Relaxed surfaces of Cu6ZnAl3 (P21/m)

Miller indices refer to the conventional cell with roughly a = 7.1 Å, b = 4.3 Å, c = 9.2 Å, beta = 111.8°. A slab's termination, or an adsorbate's site, needn't be the most stable one. Unless it was free, the lattice is the bulk crystal's, which may come from another functional.

A (10-1) slab (12 Al, 24 Cu and 4 Zn atoms), relaxed in RPBE with the first 20 atoms held:
40
Lattice="4.293 0 0 0 9.5149 0 0 0 27.0962" pbc="T T F"
Zn 3.22 5.523 5.911
Zn 1.073 4.036 6.337
Cu 3.22 8.079 6.657
Cu 1.073 6.64 6.941
Cu 3.22 1.086 7.313
Al 1.073 9.187 7.443
Cu 3.22 3.663 7.774
Cu 1.073 2.172 8.242
Al 3.22 6.342 8.469
Al 1.073 4.679 9.006
Cu 3.22 8.843 9.231
Cu 1.073 7.327 9.581
Al 3.22 1.99 9.715
Al 1.073 0.316 10.294
Cu 3.22 4.53 10.428
Cu 1.073 2.947 10.895
Al 3.22 7.093 11.176
Cu 1.073 5.544 11.546
Cu 3.22 0.13 11.755
Cu 1.073 8.12 12.232
Zn 3.22 2.742 12.372
Zn 1.073 1.128 12.883
Cu 3.22 5.266 13.05
Cu 1.073 3.76 13.493
Cu 3.22 7.854 13.729
Al 1.073 6.333 14.094
Cu 3.22 0.905 14.369
Cu 1.073 8.856 14.79
Al 3.22 3.552 15.012
Al 1.073 1.871 15.513
Cu 3.22 6.064 15.631
Cu 1.073 4.569 16.011
Al 3.22 8.703 16.349
Al 1.073 7.107 16.937
Cu 3.22 1.676 16.989
Cu 1.073 0.169 17.339
Cu 1.073 2.739 17.905
Al 3.22 4.145 17.855
Cu 3.22 6.659 18.168
Cu 1.073 5.249 18.558

A (10-1) slab with S added as an adsorbate (24 Al, 48 Cu, 1 S and 8 Zn atoms), relaxed in RPBE with the first 40 atoms held:
81
Lattice="8.5861 0 0 0 9.5149 0 0 0 27.0962" pbc="T T F"
Zn 3.22 5.523 5.911
Zn 7.513 5.523 5.911
Zn 1.073 4.036 6.337
Zn 5.366 4.036 6.337
Cu 3.22 8.079 6.657
Cu 7.513 8.079 6.657
Cu 1.073 6.64 6.941
Cu 5.366 6.64 6.941
Cu 3.22 1.086 7.313
Cu 7.513 1.086 7.313
Al 1.073 9.187 7.443
Al 5.366 9.187 7.443
Cu 3.22 3.663 7.774
Cu 7.513 3.663 7.774
Cu 1.073 2.172 8.242
Cu 5.366 2.172 8.242
Al 3.22 6.342 8.469
Al 7.513 6.342 8.469
Al 1.073 4.679 9.006
Al 5.366 4.679 9.006
Cu 3.22 8.843 9.231
Cu 7.513 8.843 9.231
Cu 1.073 7.327 9.581
Cu 5.366 7.327 9.581
Al 3.22 1.99 9.715
Al 7.513 1.99 9.715
Al 1.073 0.316 10.294
Al 5.366 0.316 10.294
Cu 3.22 4.53 10.428
Cu 7.513 4.53 10.428
Cu 1.073 2.947 10.895
Cu 5.366 2.947 10.895
Al 3.22 7.093 11.176
Al 7.513 7.093 11.176
Cu 1.073 5.544 11.546
Cu 5.366 5.544 11.546
Cu 3.22 0.13 11.755
Cu 7.513 0.13 11.755
Cu 1.073 8.12 12.232
Cu 5.366 8.12 12.232
Zn 7.513 2.746 12.384
Zn 3.22 2.755 12.372
Zn 1.078 1.131 12.892
Zn 5.362 1.131 12.892
Cu 7.513 5.266 13.049
Cu 3.22 5.273 13.067
Cu 1.072 3.766 13.513
Cu 5.369 3.766 13.513
Cu 3.22 7.858 13.747
Cu 7.513 7.868 13.721
Al 1.084 6.331 14.095
Al 5.356 6.331 14.095
Cu 3.22 0.931 14.398
Cu 7.513 0.93 14.368
Cu 1.067 8.859 14.786
Cu 5.374 8.859 14.786
Al 3.221 3.56 15.014
Al 7.514 3.571 15.04
Al 1.075 1.874 15.518
Al 5.367 1.874 15.518
Cu 7.514 6.081 15.594
Cu 3.221 6.059 15.695
Cu 1.08 4.585 16.081
Cu 5.361 4.585 16.081
Al 3.221 8.713 16.333
Al 7.514 8.729 16.344
Al 1.049 7.099 16.898
Al 5.393 7.098 16.899
Cu 3.221 1.664 17.027
Cu 7.514 1.689 17.003
Cu 1.07 0.162 17.351
Cu 5.372 0.162 17.351
Cu 1.048 2.74 17.902
Cu 5.395 2.74 17.902
Al 3.222 4.062 17.854
Al 7.515 4.213 17.868
Cu 7.514 6.687 18.164
Cu 3.221 6.947 18.163
Cu 1.103 5.29 18.682
Cu 5.34 5.29 18.683
S 3.221 5.386 19.821

A (10-1) slab with S added as an adsorbate (24 Al, 48 Cu, 1 S and 8 Zn atoms), relaxed in RPBE with the first 40 atoms held:
81
Lattice="8.5861 0 0 0 9.5149 0 0 0 27.0962" pbc="T T F"
Zn 3.22 5.523 5.911
Zn 7.513 5.523 5.911
Zn 1.073 4.036 6.337
Zn 5.366 4.036 6.337
Cu 3.22 8.079 6.657
Cu 7.513 8.079 6.657
Cu 1.073 6.64 6.941
Cu 5.366 6.64 6.941
Cu 3.22 1.086 7.313
Cu 7.513 1.086 7.313
Al 1.073 9.187 7.443
Al 5.366 9.187 7.443
Cu 3.22 3.663 7.774
Cu 7.513 3.663 7.774
Cu 1.073 2.172 8.242
Cu 5.366 2.172 8.242
Al 3.22 6.342 8.469
Al 7.513 6.342 8.469
Al 1.073 4.679 9.006
Al 5.366 4.679 9.006
Cu 3.22 8.843 9.231
Cu 7.513 8.843 9.231
Cu 1.073 7.327 9.581
Cu 5.366 7.327 9.581
Al 3.22 1.99 9.715
Al 7.513 1.99 9.715
Al 1.073 0.316 10.294
Al 5.366 0.316 10.294
Cu 3.22 4.53 10.428
Cu 7.513 4.53 10.428
Cu 1.073 2.947 10.895
Cu 5.366 2.947 10.895
Al 3.22 7.093 11.176
Al 7.513 7.093 11.176
Cu 1.073 5.544 11.546
Cu 5.366 5.544 11.546
Cu 3.22 0.13 11.755
Cu 7.513 0.13 11.755
Cu 1.073 8.12 12.232
Cu 5.366 8.12 12.232
Zn 3.218 2.748 12.377
Zn 7.515 2.748 12.377
Zn 1.073 1.133 12.889
Zn 5.366 1.131 12.88
Cu 3.227 5.276 13.065
Cu 7.506 5.276 13.065
Cu 1.073 3.766 13.505
Cu 5.366 3.753 13.489
Cu 3.215 7.842 13.731
Cu 7.518 7.842 13.731
Al 1.073 6.32 14.086
Al 5.366 6.335 14.129
Cu 3.221 0.91 14.345
Cu 7.512 0.91 14.345
Cu 1.073 8.865 14.815
Cu 5.366 8.855 14.783
Al 3.214 3.575 15.008
Al 7.518 3.575 15.008
Al 1.073 1.892 15.504
Al 5.366 1.884 15.494
Cu 3.221 6.09 15.71
Cu 7.512 6.09 15.71
Cu 5.366 4.566 16.003
Cu 1.073 4.614 16.072
Al 3.236 8.717 16.319
Al 7.497 8.717 16.319
Al 1.073 7.126 16.886
Cu 3.227 1.68 16.968
Cu 7.506 1.68 16.968
Al 5.366 7.098 17.026
Cu 1.073 0.203 17.33
Cu 5.366 0.173 17.325
Al 3.24 4.15 17.808
Al 7.492 4.15 17.808
Cu 5.366 2.736 17.89
Cu 1.073 2.753 17.896
Cu 3.203 6.692 18.306
Cu 7.529 6.692 18.306
Cu 5.366 5.228 18.587
Cu 1.073 5.114 18.709
S 1.073 7.312 19.298

A (10-1) slab with S added as an adsorbate (24 Al, 48 Cu, 1 S and 8 Zn atoms), relaxed in RPBE with the first 40 atoms held:
81
Lattice="8.5861 0 0 0 9.5149 0 0 0 27.0962" pbc="T T F"
Cu 1.073 5.26 6.032
Cu 5.366 5.26 6.032
Cu 3.22 6.674 6.421
Cu 7.513 6.674 6.421
Cu 1.073 2.751 6.678
Cu 5.366 2.751 6.678
Al 3.22 4.163 6.761
Al 7.513 4.163 6.761
Cu 1.073 0.18 7.239
Cu 5.366 0.18 7.239
Cu 3.22 1.688 7.597
Cu 7.513 1.688 7.597
Al 1.073 7.111 7.656
Al 5.366 7.111 7.656
Al 3.22 8.714 8.233
Al 7.513 8.714 8.233
Cu 1.073 4.565 8.574
Cu 5.366 4.565 8.574
Cu 3.22 6.069 8.961
Cu 7.513 6.069 8.961
Al 1.073 1.879 9.066
Al 5.366 1.879 9.066
Al 3.22 3.561 9.62
Al 7.513 3.561 9.62
Cu 1.073 8.861 9.754
Cu 5.366 8.861 9.754
Cu 3.22 0.929 10.221
Cu 7.513 0.929 10.221
Al 1.073 6.298 10.502
Al 5.366 6.298 10.502
Cu 3.22 7.847 10.872
Cu 7.513 7.847 10.872
Cu 1.073 3.746 11.081
Cu 5.366 3.746 11.081
Cu 3.22 5.271 11.558
Cu 7.513 5.271 11.558
Zn 1.073 1.126 11.69
Zn 5.366 1.126 11.69
Zn 3.22 2.75 12.232
Zn 7.513 2.75 12.232
Cu 1.073 8.134 12.362
Cu 5.366 8.131 12.38
Cu 3.222 0.133 12.838
Cu 7.51 0.133 12.838
Cu 1.073 5.565 13.087
Cu 5.366 5.574 13.057
Al 3.214 7.087 13.419
Al 7.518 7.087 13.419
Cu 1.073 2.964 13.704
Cu 5.366 2.958 13.664
Cu 3.214 4.531 14.133
Cu 7.519 4.531 14.133
Al 1.073 0.299 14.339
Al 5.366 0.315 14.342
Al 3.24 2.005 14.85
Al 7.493 2.005 14.85
Cu 1.073 7.318 15.061
Cu 5.366 7.319 15.095
Cu 3.226 8.847 15.379
Cu 7.507 8.847 15.379
Al 5.366 4.684 15.537
Al 1.073 4.671 15.639
Al 3.215 6.328 16.187
Al 7.518 6.328 16.187
Cu 1.073 2.108 16.256
Cu 5.366 2.183 16.352
Cu 3.254 3.709 16.782
Cu 7.478 3.709 16.782
Al 1.073 9.174 17.199
Al 5.366 9.23 17.2
Cu 3.209 1.132 17.293
Cu 7.524 1.132 17.293
Cu 1.073 6.676 17.709
Cu 5.366 6.67 17.737
Cu 3.233 8.119 17.951
Cu 7.5 8.119 17.951
Zn 5.366 4.042 18.247
Zn 1.073 3.465 18.252
Zn 3.228 5.541 18.772
Zn 7.504 5.541 18.772
S 1.073 5.142 19.841
